Relaxed point defects in YSi3 (I4/mmm)

Each is one defect in a periodic cell, named by the atoms that it adds and removes. Nearby atoms may have rearranged, and its site needn't be the most stable one. Unless it was free, the lattice is the bulk crystal's, which may come from another functional.

One Y vacancy (Si48Y15), relaxed in r2SCAN:
63
Lattice="-7.2126 -7.2126 0 7.2126 -7.2126 0 0 0 10.865" pbc="T T T"
Si -4.832 -7.203 0.003
Si -2.38 -7.223 0.003
Si 2.38 -7.223 0.003
Si 4.832 -7.203 0.003
Si 0 -4.844 0.011
Si 0 -2.369 0.011
Si 0 -12.023 0.053
Si 0 -9.614 0.053
Si -2.184 -12.132 1.228
Si 2.184 -12.132 1.228
Si -4.943 -9.475 1.198
Si -2.184 -9.506 1.228
Si 2.184 -9.506 1.228
Si 4.943 -9.475 1.198
Si -2.269 -4.95 1.198
Si 2.269 -4.95 1.198
Y 0 -14.38 1.868
Y 0 -7.257 1.868
Y -3.606 -7.213 2.716
Y 3.606 -7.213 2.716
Y 0 -3.606 2.716
Y -3.561 -10.819 3.564
Y 3.561 -10.819 3.564
Si -1.313 -13.002 4.204
Si 1.313 -13.002 4.204
Si -1.313 -8.635 4.204
Si 1.313 -8.635 4.204
Si -5.869 -8.549 4.235
Si 5.869 -8.549 4.235
Si -1.344 -5.876 4.235
Si 1.344 -5.876 4.235
Si -1.205 -10.819 5.38
Si 1.205 -10.819 5.38
Si -3.596 -8.439 5.43
Si 3.596 -8.439 5.43
Si -3.616 -5.987 5.43
Si 3.616 -5.987 5.43
Si -1.237 -3.606 5.422
Si 1.237 -3.606 5.422
Si -5.857 -8.555 6.626
Si -1.346 -8.554 6.61
Si 1.346 -8.554 6.61
Si 5.857 -8.555 6.626
Si -5.866 -5.871 6.61
Si -1.355 -5.871 6.626
Si 1.355 -5.871 6.626
Si 5.866 -5.871 6.61
Y -3.595 -10.819 7.292
Y 3.595 -10.819 7.292
Y 0 -10.819 8.149
Y -3.606 -7.213 8.149
Y 3.606 -7.213 8.149
Y 0 -3.606 8.149
Y 0 -14.414 9.005
Y 0 -7.223 9.005
Si -4.948 -9.464 9.671
Si -2.265 -9.472 9.688
Si 2.265 -9.472 9.688
Si 4.948 -9.464 9.671
Si -4.947 -4.953 9.688
Si -2.264 -4.962 9.671
Si 2.264 -4.962 9.671
Si 4.947 -4.953 9.688

One Si vacancy (Si47Y16), relaxed in r2SCAN:
63
Lattice="-7.2126 -7.2126 0 7.2126 -7.2126 0 0 0 10.865" pbc="T T T"
Si -0.016 -12.063 0.01
Si -4.841 -7.225 0.017
Si -0.016 -2.387 0.01
Si -2.294 -9.504 1.193
Si 2.255 -9.5 1.178
Si 4.918 -9.499 1.198
Si 2.255 -4.95 1.178
Si 4.918 -4.952 1.197
Si -2.294 -4.947 1.193
Si 2.24 -12.173 1.265
Si 2.24 -2.278 1.265
Y 0.003 -7.225 1.832
Y 0.01 -0.013 1.876
Y -0.033 -10.803 2.706
Y -3.58 -7.225 2.716
Y 3.613 -7.225 2.721
Y -0.033 -3.648 2.706
Y 3.59 -10.792 3.587
Y 3.59 -3.659 3.587
Si -1.265 -13.11 4.217
Si -1.284 -8.548 4.249
Si -1.283 -5.902 4.249
Si -1.265 -1.34 4.217
Si 1.333 -8.509 4.251
Si 1.334 -5.94 4.252
Si -5.995 -7.225 4.558
Si -1.233 -10.851 5.419
Si 1.227 -10.864 5.445
Si -3.646 -8.459 5.419
Si 3.644 -8.467 5.428
Si -3.645 -5.992 5.419
Si 3.645 -5.984 5.429
Si -1.233 -3.6 5.419
Si 1.227 -3.586 5.446
Si 1.376 -8.664 6.629
Si -1.39 -8.582 6.63
Si -5.853 -5.875 6.563
Si -1.39 -5.868 6.63
Si 5.864 -5.886 6.627
Si 1.377 -5.786 6.63
Si -1.348 -1.352 6.627
Si 1.359 -1.363 6.563
Y -3.586 -10.818 7.308
Y -3.586 -3.632 7.308
Y 3.578 -7.226 8.132
Y -0.023 -10.842 8.157
Y -3.624 -7.225 8.156
Y -0.023 -3.608 8.157
Y -7.191 -7.225 9.004
Y 0 -7.225 8.96
Si 2.236 -9.487 9.648
Si 2.236 -4.964 9.648
Si -2.257 -9.463 9.666
Si -4.975 -4.977 9.708
Si -2.257 -4.988 9.666
Si 4.954 -4.978 9.667
Si -2.259 -2.26 9.668
Si 2.238 -2.261 9.708
Si 2.361 -7.226 10.849
Si -0.008 -9.598 10.855
Si -2.376 -7.225 10.86
Si 4.83 -7.225 10.859
Si -0.008 -4.853 10.855
